Relaxed structures from a DFT study of HfCl adsorbed on Hf/N-terminated HfN(100)

They can include metastable forms and reference structures, such as a clean host or a free molecule. Learned potentials proposed many of the starting structures, and made any amorphous part.

A slab (ClHf41N40, net moment 1.1 μB), relaxed in rev-vdW-DF2 with the first 40 atoms held:
82
Lattice="10.1277 0 0 0 10.1277 0 0 0 25" pbc="T T F"
N 0.01 0 6
Hf 5.074 0 6
N 3.048 1.013 6
Hf 8.112 1.013 6
Hf 1.023 2.026 6
N 6.087 2.026 6
Hf 4.061 3.038 6
N 9.125 3.038 6
N 2.035 4.051 6
Hf 7.099 4.051 6
Hf 0.01 5.064 6
N 5.074 5.064 6
Hf 3.048 6.077 6
N 8.112 6.077 6
N 1.023 7.089 6
Hf 6.087 7.089 6
N 4.061 8.102 6
Hf 9.125 8.102 6
Hf 2.035 9.115 6
N 7.099 9.115 6
Hf 0.01 0 8.265
N 5.074 0 8.265
Hf 3.048 1.013 8.265
N 8.112 1.013 8.265
N 1.023 2.026 8.265
Hf 6.087 2.026 8.265
N 4.061 3.038 8.265
Hf 9.125 3.038 8.265
Hf 2.035 4.051 8.265
N 7.099 4.051 8.265
N 0.01 5.064 8.265
Hf 5.074 5.064 8.265
N 3.048 6.077 8.265
Hf 8.112 6.077 8.265
Hf 1.023 7.089 8.265
N 6.087 7.089 8.265
Hf 4.061 8.102 8.265
N 9.125 8.102 8.265
N 2.035 9.115 8.265
Hf 7.099 9.115 8.265
Hf 5.054 0.008 10.525
Hf 8.135 1.021 10.519
Hf 4.038 3.033 10.522
Hf 7.112 4.046 10.524
Hf 0.013 5.041 10.521
Hf 3.042 6.066 10.522
Hf 6.088 7.086 10.523
Hf 9.132 8.113 10.518
Hf 2.03 9.138 10.522
N 0.012 0.001 10.571
N 3.048 1.015 10.557
Hf 1.026 2.023 10.63
N 6.086 2.025 10.56
N 9.128 3.035 10.568
N 2.032 4.051 10.57
N 5.073 5.058 10.557
N 8.118 6.079 10.556
N 1.023 7.09 10.562
N 4.056 8.101 10.556
N 7.095 9.121 10.557
Hf 6.083 2.025 12.702
Hf 5.085 5.072 12.704
Hf 8.105 6.087 12.704
Hf 1.02 7.089 12.704
Hf 4.066 8.094 12.701
Hf 7.088 9.108 12.7
Hf 3.091 0.989 12.817
N 8.07 0.997 12.785
N 1.016 2.028 12.797
N 4.092 3.053 12.791
Hf 9.077 3.065 12.813
Hf 2.058 4.09 12.809
N 7.086 4.057 12.848
N 10.124 5.106 12.789
N 6.084 7.091 12.847
N 2.044 9.081 12.792
N 5.103 10.114 12.818
Hf 10.117 10.088 12.809
N 3.05 6.085 12.857
N 9.12 8.095 12.855
Hf 1.021 2.028 14.86
Cl 3.165 0.956 15.503

A slab (ClHf41N40, net moment 1.5 μB), relaxed in rev-vdW-DF2 with the first 40 atoms held:
82
Lattice="10.1277 0 0 0 10.1277 0 0 0 25" pbc="T T F"
N 0.01 0 6
Hf 5.074 0 6
N 3.048 1.013 6
Hf 8.112 1.013 6
Hf 1.023 2.026 6
N 6.087 2.026 6
Hf 4.061 3.038 6
N 9.125 3.038 6
N 2.035 4.051 6
Hf 7.099 4.051 6
Hf 0.01 5.064 6
N 5.074 5.064 6
Hf 3.048 6.077 6
N 8.112 6.077 6
N 1.023 7.089 6
Hf 6.087 7.089 6
N 4.061 8.102 6
Hf 9.125 8.102 6
Hf 2.035 9.115 6
N 7.099 9.115 6
Hf 0.01 0 8.265
N 5.074 0 8.265
Hf 3.048 1.013 8.265
N 8.112 1.013 8.265
N 1.023 2.026 8.265
Hf 6.087 2.026 8.265
N 4.061 3.038 8.265
Hf 9.125 3.038 8.265
Hf 2.035 4.051 8.265
N 7.099 4.051 8.265
N 0.01 5.064 8.265
Hf 5.074 5.064 8.265
N 3.048 6.077 8.265
Hf 8.112 6.077 8.265
Hf 1.023 7.089 8.265
N 6.087 7.089 8.265
Hf 4.061 8.102 8.265
N 9.125 8.102 8.265
N 2.035 9.115 8.265
Hf 7.099 9.115 8.265
Hf 8.111 1.002 10.523
Hf 1.023 2.026 10.529
Hf 4.063 3.049 10.522
Hf 7.095 4.07 10.52
Hf 10.127 5.066 10.522
Hf 3.067 6.081 10.52
Hf 9.107 8.098 10.52
Hf 2.047 9.114 10.523
Hf 5.078 10.109 10.52
N 3.054 1.015 10.554
N 6.087 2.026 10.56
N 9.119 3.037 10.554
N 2.034 4.057 10.554
N 5.077 5.066 10.572
N 8.11 6.08 10.572
N 1.023 7.09 10.56
Hf 6.087 7.089 10.609
N 4.063 8.099 10.573
N 7.096 9.113 10.573
N 0.012 10.122 10.554
Hf 0.021 0.008 12.705
Hf 3.041 1.024 12.705
Hf 6.087 2.026 12.705
Hf 9.133 3.027 12.705
Hf 2.024 4.043 12.705
Hf 1.023 7.09 12.705
N 5.06 0.039 12.79
N 7.113 4.012 12.791
Hf 5.053 5.03 12.799
N 3.009 6.063 12.79
Hf 8.146 6.056 12.799
N 6.087 7.089 12.779
Hf 4.028 8.123 12.8
N 9.164 8.116 12.791
Hf 7.12 9.149 12.799
N 8.114 1.019 12.856
N 1.023 2.026 12.854
N 4.059 3.032 12.855
N 0.016 5.062 12.855
N 2.03 9.117 12.856
Hf 6.087 7.089 14.93
Cl 6.078 7.088 17.303
